Relaxed structures from a DFT study of S on Mo's site at the 1/2⟨111⟩ edge dislocation in Mo (Im-3m)

They can include metastable forms and reference structures, such as a clean host or a free molecule. Learned potentials proposed many of the starting structures, and made any amorphous part.

The defect in the dipole's cell (Mo608S), relaxed in PBEsol with the first 429 atoms held:
609
Lattice="39.4671 0 0 0.48 30.9928 -2.5555 0 0 7.6665" pbc="T T T"
Mo 0.737 15.525 -1.279
Mo 3.352 15.666 -1.283
Mo 16.553 15.688 -1.271
Mo 5.978 15.79 -1.285
Mo 13.926 15.808 -1.269
Mo 8.623 15.868 -1.281
Mo 11.278 15.875 -1.274
Mo 0.596 20.058 -1.292
Mo 3.249 20.169 -1.292
Mo 16.651 20.191 -1.264
Mo 5.921 20.255 -1.288
Mo 8.605 20.305 -1.281
Mo 11.294 20.31 -1.274
Mo 13.979 20.27 -1.267
Mo 39.84 24.508 -1.276
Mo 3.116 24.606 -1.279
Mo 16.776 24.633 -1.279
Mo 5.853 24.684 -1.278
Mo 8.585 24.732 -1.278
Mo 11.314 24.739 -1.277
Mo 14.043 24.704 -1.277
Mo 36.798 28.696 -1.271
Mo 39.632 28.833 -1.274
Mo 19.711 28.874 -1.284
Mo 2.982 28.958 -1.275
Mo 16.897 29.002 -1.282
Mo 5.782 29.067 -1.276
Mo 8.563 29.141 -1.276
Mo 14.105 29.103 -1.283
Mo 11.332 29.156 -1.281
Mo 7.921 9.15 -0.061
Mo 0.536 0.027 -0.001
Mo 17.433 0.123 -0.001
Mo 3.369 0.162 -0.002
Mo 6.193 0.287 -0.003
Mo 14.602 0.259 -0.001
Mo 8.998 0.365 -0.001
Mo 11.792 0.355 -0.001
Mo 26 4.092 0.002
Mo 28.751 4.053 -0.001
Mo 31.499 4.063 -0.003
Mo 34.255 4.121 -0.004
Mo 23.237 4.174 0.003
Mo 37.024 4.211 -0.005
Mo 0.342 4.321 -0.009
Mo 20.457 4.281 0.006
Mo 3.151 4.448 -0.015
Mo 17.654 4.41 0.012
Mo 6.005 4.602 -0.018
Mo 14.806 4.567 0.015
Mo 11.882 4.737 0
Mo 8.942 4.756 -0.001
Mo 26.061 8.509 -0.007
Mo 28.769 8.474 -0.003
Mo 31.477 8.481 0.001
Mo 34.185 8.527 0.005
Mo 23.36 8.578 -0.009
Mo 36.887 8.604 0.007
Mo 20.668 8.673 -0.008
Mo 39.581 8.703 0.005
Mo 2.783 8.817 0
Mo 17.996 8.785 -0.003
Mo 15.368 8.926 0.015
Mo 5.402 8.957 -0.021
Mo 10.372 9.237 0.008
Mo 36.768 13.08 0.011
Mo 20.845 13.179 -0.012
Mo 39.395 13.207 0.009
Mo 2.541 13.349 0.006
Mo 18.233 13.32 -0.008
Mo 5.145 13.5 0.004
Mo 15.631 13.474 -0.004
Mo 7.76 13.626 0.002
Mo 13.021 13.609 -0.001
Mo 10.391 13.67 0
Mo 39.271 17.75 -0.011
Mo 2.426 17.883 -0.013
Mo 5.066 17.995 -0.012
Mo 15.719 17.981 0.014
Mo 7.724 18.072 -0.007
Mo 10.396 18.096 0.002
Mo 13.065 18.064 0.01
Mo 39.064 22.264 -0.007
Mo 2.286 22.367 -0.008
Mo 15.813 22.448 0.007
Mo 4.986 22.452 -0.007
Mo 7.693 22.509 -0.004
Mo 10.401 22.529 0.001
Mo 13.109 22.507 0.004
Mo 38.8 26.642 0.008
Mo 2.124 26.756 0.004
Mo 4.898 26.854 0.002
Mo 7.657 26.924 0.001
Mo 10.407 26.95 0
Mo 13.156 26.926 -0.003
Mo 15.914 26.857 -0.004
Mo 35.763 30.797 -0.001
Mo 21.696 30.924 -0.001
Mo 38.594 30.931 -0.001
Mo 12.836 9.119 0.058
Mo 4.847 6.682 1.25
Mo 7.726 6.818 1.226
Mo 30.587 1.847 1.276
Mo 25.041 1.926 1.281
Mo 27.819 1.855 1.279
Mo 33.362 1.905 1.274
Mo 22.242 2.038 1.281
Mo 36.157 2.006 1.274
Mo 38.969 2.127 1.272
Mo 19.421 2.17 1.283
Mo 2.33 2.26 1.269
Mo 16.58 2.319 1.285
Mo 5.179 2.408 1.269
Mo 8.033 2.543 1.271
Mo 13.721 2.477 1.281
Mo 10.875 2.571 1.279
Mo 25.12 6.316 1.276
Mo 27.85 6.268 1.276
Mo 30.578 6.262 1.276
Mo 33.309 6.298 1.277
Mo 22.385 6.396 1.278
Mo 36.044 6.367 1.277
Mo 19.643 6.496 1.283
Mo 38.785 6.46 1.275
Mo 2.066 6.567 1.267
Mo 16.886 6.612 1.296
Mo 14.068 6.742 1.31
Mo 11.056 6.852 1.3
Mo 27.882 10.699 1.27
Mo 30.571 10.69 1.277
Mo 33.258 10.725 1.284
Mo 22.534 10.842 1.262
Mo 25.2 10.752 1.264
Mo 35.934 10.801 1.29
Mo 38.594 10.906 1.29
Mo 1.764 11.03 1.288
Mo 19.887 10.957 1.265
Mo 17.268 11.093 1.27
Mo 4.369 11.178 1.281
Mo 14.681 11.264 1.281
Mo 6.945 11.353 1.271
Mo 12.107 11.42 1.286
Mo 9.524 11.462 1.274
Mo 38.463 15.43 1.279
Mo 1.608 15.573 1.275
Mo 17.425 15.642 1.284
Mo 4.225 15.71 1.271
Mo 6.857 15.822 1.271
Mo 14.804 15.772 1.287
Mo 9.509 15.879 1.276
Mo 12.163 15.86 1.284
Mo 1.477 20.097 1.264
Mo 4.138 20.201 1.263
Mo 14.872 20.248 1.29
Mo 6.814 20.276 1.27
Mo 9.502 20.311 1.276
Mo 12.19 20.302 1.284
Mo 1.288 24.542 1.279
Mo 4.029 24.635 1.277
Mo 6.765 24.704 1.276
Mo 9.495 24.739 1.278
Mo 12.223 24.732 1.278
Mo 14.953 24.684 1.278
Mo 37.745 28.743 1.284
Mo 1.106 28.876 1.282
Mo 3.917 28.997 1.28
Mo 17.833 28.961 1.272
Mo 6.712 29.097 1.28
Mo 12.255 29.145 1.275
Mo 15.033 29.074 1.272
Mo 9.486 29.154 1.278
Mo 37.95 4.246 2.55
Mo 1.275 4.361 2.545
Mo 4.096 4.495 2.539
Mo 6.971 4.659 2.537
Mo 26.964 8.493 2.55
Mo 21.564 8.639 2.547
Mo 24.26 8.552 2.547
Mo 6.254 9.014 2.521
Mo 8.748 9.203 2.507
Mo 19.102 13.271 2.546
Mo 0.676 17.796 2.544
Mo 3.303 17.923 2.542
Mo 5.95 18.025 2.544
Mo 0.491 22.3 2.548
Mo 3.185 22.398 2.547
Mo 5.887 22.475 2.549
Mo 1.48 0.072 2.554
Mo 18.378 0.075 2.554
Mo 4.312 0.206 2.554
Mo 15.544 0.216 2.554
Mo 7.13 0.321 2.553
Mo 12.727 0.331 2.556
Mo 9.93 0.373 2.554
Mo 24.16 4.143 2.558
Mo 26.917 4.074 2.557
Mo 29.666 4.051 2.554
Mo 32.417 4.078 2.552
Mo 35.176 4.148 2.552
Mo 21.386 4.243 2.561
Mo 18.592 4.365 2.566
Mo 15.761 4.51 2.57
Mo 12.871 4.684 2.567
Mo 9.923 4.78 2.555
Mo 29.671 8.472 2.554
Mo 32.38 8.492 2.558
Mo 35.087 8.55 2.561
Mo 37.787 8.635 2.562
Mo 1.008 8.739 2.56
Mo 18.882 8.746 2.551
Mo 3.665 8.86 2.552
Mo 16.235 8.876 2.562
Mo 13.665 9.045 2.599
Mo 11.18 9.222 2.593
Mo 35.006 13.008 2.566
Mo 37.646 13.12 2.566
Mo 0.801 13.253 2.564
Mo 3.409 13.399 2.561
Mo 16.498 13.422 2.551
Mo 6.015 13.547 2.559
Mo 13.892 13.569 2.553
Mo 8.635 13.652 2.557
Mo 11.269 13.661 2.556
Mo 16.6 17.945 2.569
Mo 13.952 18.041 2.567
Mo 8.614 18.086 2.55
Mo 11.287 18.092 2.56
Mo 16.712 22.421 2.562
Mo 8.596 22.52 2.553
Mo 11.304 22.526 2.557
Mo 14.012 22.491 2.56
Mo 39.732 26.682 2.562
Mo 3.05 26.791 2.558
Mo 16.837 26.826 2.55
Mo 5.819 26.882 2.557
Mo 8.574 26.938 2.556
Mo 11.323 26.948 2.554
Mo 14.074 26.907 2.552
Mo 33.881 30.716 2.556
Mo 36.706 30.841 2.555
Mo 39.539 30.976 2.555
Mo 28.742 1.844 3.833
Mo 25.969 1.896 3.836
Mo 31.511 1.86 3.83
Mo 34.292 1.935 3.829
Mo 23.177 1.997 3.836
Mo 37.092 2.045 3.829
Mo 20.364 2.124 3.837
Mo 0.443 2.17 3.827
Mo 3.277 2.308 3.824
Mo 17.53 2.267 3.84
Mo 14.674 2.425 3.839
Mo 6.132 2.458 3.825
Mo 8.98 2.568 3.826
Mo 11.822 2.555 3.837
Mo 26.031 6.296 3.831
Mo 28.759 6.262 3.831
Mo 31.488 6.269 3.831
Mo 34.22 6.318 3.832
Mo 23.297 6.366 3.832
Mo 36.957 6.397 3.832
Mo 0.233 6.494 3.828
Mo 20.558 6.461 3.835
Mo 2.987 6.605 3.816
Mo 17.809 6.572 3.845
Mo 5.788 6.724 3.801
Mo 8.73 6.847 3.791
Mo 26.093 10.73 3.821
Mo 28.778 10.691 3.827
Mo 31.467 10.697 3.834
Mo 34.152 10.747 3.842
Mo 23.421 10.809 3.817
Mo 36.823 10.834 3.845
Mo 20.767 10.916 3.819
Mo 39.476 10.945 3.845
Mo 18.138 11.045 3.824
Mo 2.636 11.076 3.842
Mo 5.231 11.236 3.833
Mo 15.54 11.203 3.832
Mo 7.805 11.399 3.826
Mo 12.967 11.376 3.841
Mo 10.387 11.468 3.835
Mo 39.334 15.478 3.833
Mo 2.48 15.62 3.828
Mo 18.296 15.595 3.837
Mo 15.679 15.732 3.841
Mo 5.101 15.752 3.825
Mo 7.739 15.848 3.828
Mo 13.045 15.837 3.841
Mo 10.394 15.881 3.835
Mo 39.184 20.016 3.82
Mo 2.362 20.134 3.819
Mo 5.028 20.23 3.821
Mo 15.762 20.221 3.846
Mo 7.709 20.293 3.827
Mo 10.398 20.313 3.834
Mo 13.085 20.288 3.841
Mo 38.925 24.473 3.838
Mo 2.202 24.575 3.833
Mo 4.942 24.661 3.832
Mo 7.675 24.72 3.832
Mo 10.405 24.741 3.833
Mo 13.133 24.72 3.833
Mo 15.864 24.66 3.832
Mo 38.689 28.789 3.839
Mo 2.045 28.918 3.836
Mo 18.771 28.919 3.827
Mo 4.851 29.034 3.835
Mo 15.964 29.04 3.828
Mo 7.638 29.122 3.835
Mo 13.179 29.128 3.829
Mo 10.409 29.159 3.832
Mo 15.018 6.695 3.86
Mo 12.106 6.833 3.881
Mo 19.324 0.027 5.11
Mo 2.425 0.117 5.11
Mo 5.254 0.248 5.109
Mo 16.488 0.17 5.109
Mo 8.065 0.348 5.109
Mo 13.663 0.298 5.111
Mo 10.86 0.369 5.109
Mo 25.081 4.116 5.113
Mo 27.834 4.061 5.111
Mo 30.582 4.054 5.108
Mo 33.335 4.097 5.107
Mo 22.313 4.207 5.115
Mo 36.099 4.179 5.106
Mo 19.526 4.322 5.119
Mo 38.878 4.283 5.103
Mo 2.211 4.403 5.099
Mo 5.047 4.546 5.093
Mo 16.71 4.458 5.126
Mo 13.843 4.626 5.127
Mo 7.948 4.712 5.099
Mo 10.895 4.772 5.108
Mo 25.16 8.528 5.103
Mo 27.866 8.482 5.106
Mo 30.574 8.474 5.11
Mo 33.283 8.508 5.114
Mo 22.462 8.607 5.102
Mo 35.988 8.576 5.117
Mo 19.774 8.708 5.104
Mo 38.685 8.668 5.117
Mo 1.898 8.776 5.114
Mo 17.114 8.829 5.112
Mo 4.54 8.907 5.101
Mo 14.512 8.981 5.139
Mo 7.095 9.082 5.061
Mo 9.574 9.234 5.087
Mo 35.888 13.042 5.121
Mo 19.972 13.224 5.099
Mo 38.521 13.163 5.121
Mo 1.672 13.3 5.119
Mo 4.277 13.45 5.115
Mo 17.365 13.37 5.104
Mo 14.762 13.523 5.107
Mo 6.886 13.59 5.114
Mo 12.146 13.64 5.111
Mo 9.513 13.667 5.112
Mo 38.4 17.703 5.101
Mo 1.55 17.84 5.099
Mo 17.478 17.906 5.124
Mo 4.184 17.96 5.098
Mo 14.837 18.013 5.123
Mo 6.836 18.051 5.101
Mo 9.504 18.094 5.109
Mo 12.177 18.081 5.118
Mo 1.388 22.334 5.103
Mo 4.085 22.426 5.103
Mo 6.79 22.494 5.105
Mo 9.499 22.527 5.11
Mo 12.207 22.519 5.113
Mo 14.913 22.471 5.117
Mo 37.864 26.6 5.121
Mo 1.196 26.72 5.116
Mo 3.974 26.824 5.113
Mo 17.761 26.792 5.105
Mo 6.739 26.905 5.112
Mo 9.491 26.947 5.111
Mo 12.239 26.94 5.108
Mo 14.993 26.884 5.107
Mo 34.821 30.755 5.111
Mo 37.65 30.886 5.111
Mo 20.75 30.972 5.11
Mo 12.011 9.179 5.168
Mo 6.746 6.771 6.35
Mo 29.665 1.842 6.388
Mo 26.895 1.872 6.391
Mo 32.435 1.88 6.385
Mo 24.11 1.959 6.391
Mo 35.223 1.969 6.385
Mo 21.304 2.08 6.392
Mo 38.03 2.085 6.383
Mo 1.385 2.214 6.382
Mo 18.477 2.218 6.394
Mo 4.227 2.357 6.38
Mo 15.628 2.372 6.396
Mo 7.084 2.505 6.384
Mo 12.77 2.521 6.391
Mo 9.927 2.575 6.386
Mo 24.209 6.34 6.387
Mo 26.94 6.28 6.386
Mo 29.668 6.26 6.387
Mo 32.398 6.281 6.387
Mo 35.132 6.341 6.387
Mo 21.472 6.427 6.389
Mo 37.871 6.428 6.387
Mo 1.149 6.53 6.381
Mo 18.727 6.533 6.397
Mo 3.913 6.644 6.367
Mo 15.956 6.653 6.412
Mo 13.098 6.794 6.433
Mo 9.837 6.851 6.375
Mo 26.987 10.712 6.378
Mo 29.674 10.688 6.385
Mo 32.363 10.709 6.392
Mo 24.31 10.779 6.374
Mo 35.044 10.772 6.399
Mo 21.649 10.878 6.373
Mo 37.71 10.868 6.401
Mo 0.888 10.987 6.401
Mo 19.011 11 6.377
Mo 3.505 11.125 6.396
Mo 16.403 11.146 6.383
Mo 6.089 11.297 6.385
Mo 13.826 11.325 6.396
Mo 8.665 11.438 6.381
Mo 11.248 11.452 6.396
Mo 37.592 15.383 6.391
Mo 28.067 24.053 -1.401
Mo 19.165 15.546 -1.277
Mo 27.098 19.631 -1.304
Mo 32.231 19.644 -1.271
Mo 24.527 19.791 -1.287
Mo 34.811 19.795 -1.278
Mo 37.423 19.934 -1.288
Mo 21.932 19.953 -1.274
Mo 19.305 20.085 -1.267
Mo 25.107 24.278 -1.301
Mo 22.285 24.424 -1.299
Mo 37.086 24.395 -1.264
Mo 19.524 24.54 -1.285
Mo 28.268 28.425 -1.287
Mo 31.104 28.437 -1.276
Mo 25.426 28.549 -1.285
Mo 33.953 28.555 -1.272
Mo 22.561 28.719 -1.286
Mo 29.677 19.507 -1.245
Mo 31.388 24.144 -1.222
Mo 34.301 24.287 -1.245
Mo 28.787 12.908 -0.005
Mo 31.46 12.92 0.005
Mo 26.12 12.957 -0.012
Mo 34.122 12.982 0.009
Mo 23.47 13.05 -0.016
Mo 28.797 17.33 0.004
Mo 26.174 17.425 -0.005
Mo 31.424 17.365 0.003
Mo 34.041 17.478 -0.005
Mo 23.566 17.567 0.002
Mo 36.653 17.614 -0.007
Mo 20.967 17.726 0.006
Mo 18.352 17.864 0.011
Mo 28.825 21.76 -0.023
Mo 26.376 21.918 0.002
Mo 33.766 22.012 0.025
Mo 23.839 22.117 -0.032
Mo 36.389 22.147 0.004
Mo 21.197 22.256 -0.002
Mo 18.511 22.363 0.005
Mo 30.176 26.215 -0.018
Mo 27.254 26.271 -0.028
Mo 33.122 26.358 0.013
Mo 24.35 26.465 -0.015
Mo 35.988 26.513 0.017
Mo 21.501 26.627 -0.013
Mo 18.693 26.755 -0.008
Mo 30.144 30.628 -0.003
Mo 27.352 30.66 -0.003
Mo 32.946 30.685 0.001
Mo 24.538 30.774 -0.003
Mo 31.259 21.811 0.079
Mo 27.908 15.143 1.274
Mo 30.565 15.124 1.279
Mo 25.264 15.218 1.269
Mo 33.213 15.191 1.285
Mo 35.842 15.302 1.282
Mo 22.644 15.353 1.27
Mo 20.034 15.498 1.276
Mo 30.523 19.547 1.306
Mo 27.947 19.554 1.28
Mo 25.369 19.704 1.26
Mo 33.098 19.675 1.29
Mo 35.68 19.841 1.275
Mo 22.795 19.899 1.277
Mo 20.183 20.043 1.286
Mo 38.3 19.976 1.266
Mo 17.539 20.159 1.291
Mo 29.155 24.142 1.257
Mo 26.063 24.229 1.251
Mo 32.385 24.192 1.316
Mo 35.234 24.321 1.305
Mo 23.214 24.378 1.255
Mo 38.009 24.433 1.286
Mo 20.441 24.504 1.267
Mo 17.693 24.605 1.275
Mo 29.21 28.421 1.271
Mo 26.376 28.501 1.271
Mo 32.047 28.466 1.276
Mo 34.904 28.602 1.284
Mo 23.515 28.664 1.269
Mo 20.664 28.823 1.271
Mo 27.008 12.933 2.546
Mo 24.352 13.017 2.54
Mo 21.717 13.133 2.542
Mo 37.523 17.662 2.547
Mo 27.197 21.825 2.523
Mo 29.626 21.773 2.544
Mo 24.696 22.048 2.529
Mo 22.084 22.213 2.55
Mo 31.175 26.262 2.545
Mo 25.32 26.397 2.539
Mo 22.45 26.574 2.544
Mo 19.625 26.716 2.546
Mo 29.679 12.907 2.554
Mo 32.35 12.933 2.563
Mo 29.67 17.342 2.568
Mo 27.05 17.37 2.552
Mo 32.301 17.395 2.559
Mo 24.44 17.519 2.556
Mo 34.914 17.522 2.554
Mo 21.837 17.676 2.562
Mo 19.225 17.82 2.565
Mo 32.081 21.883 2.64
Mo 34.628 22.059 2.579
Mo 37.275 22.187 2.555
Mo 19.41 22.329 2.56
Mo 28.244 26.233 2.551
Mo 34.086 26.414 2.57
Mo 36.93 26.556 2.568
Mo 28.286 30.64 2.554
Mo 31.076 30.637 2.554
Mo 25.481 30.729 2.552
Mo 22.65 30.868 2.555
Mo 28.795 15.123 3.831
Mo 31.446 15.145 3.836
Mo 26.144 15.185 3.825
Mo 34.091 15.224 3.841
Mo 23.515 15.306 3.824
Mo 36.715 15.344 3.837
Mo 20.903 15.449 3.829
Mo 26.22 19.627 3.801
Mo 33.948 19.739 3.843
Mo 23.66 19.85 3.834
Mo 36.549 19.889 3.827
Mo 21.06 20.001 3.841
Mo 18.422 20.123 3.845
Mo 30.425 24.139 3.837
Mo 27.074 24.166 3.777
Mo 24.165 24.316 3.81
Mo 21.361 24.464 3.821
Mo 18.607 24.573 3.828
Mo 30.158 28.42 3.834
Mo 27.322 28.461 3.825
Mo 33.001 28.507 3.836
Mo 24.471 28.606 3.826
Mo 35.855 28.651 3.84
Mo 21.611 28.771 3.826
Mo 28.791 19.562 3.859
Mo 31.368 19.602 3.857
Mo 33.356 24.244 3.873
Mo 36.166 24.358 3.853
Mo 27.897 12.919 5.104
Mo 30.571 12.909 5.112
Mo 25.234 12.984 5.098
Mo 33.236 12.956 5.12
Mo 22.593 13.092 5.096
Mo 30.553 17.34 5.11
Mo 27.92 17.352 5.114
Mo 33.173 17.435 5.11
Mo 25.301 17.461 5.116
Mo 22.7 17.624 5.114
Mo 35.784 17.568 5.107
Mo 20.097 17.774 5.119
S 27.951 21.713 5.132
Mo 25.638 22 5.065
Mo 35.494 22.107 5.121
Mo 22.967 22.167 5.101
Mo 38.163 22.225 5.107
Mo 20.303 22.292 5.113
Mo 17.616 22.394 5.117
Mo 29.219 26.203 5.098
Mo 26.283 26.332 5.091
Mo 32.158 26.308 5.128
Mo 23.398 26.521 5.096
Mo 35.041 26.466 5.126
Mo 20.559 26.675 5.099
Mo 29.214 30.626 5.11
Mo 26.418 30.691 5.108
Mo 32.009 30.655 5.111
Mo 23.596 30.818 5.11
Mo 30.268 21.819 5.169
Mo 32.881 21.967 5.16
Mo 29.679 15.121 6.389
Mo 27.026 15.157 6.381
Mo 32.331 15.166 6.394
Mo 24.391 15.265 6.38
Mo 34.968 15.261 6.395
Mo 21.772 15.4 6.382
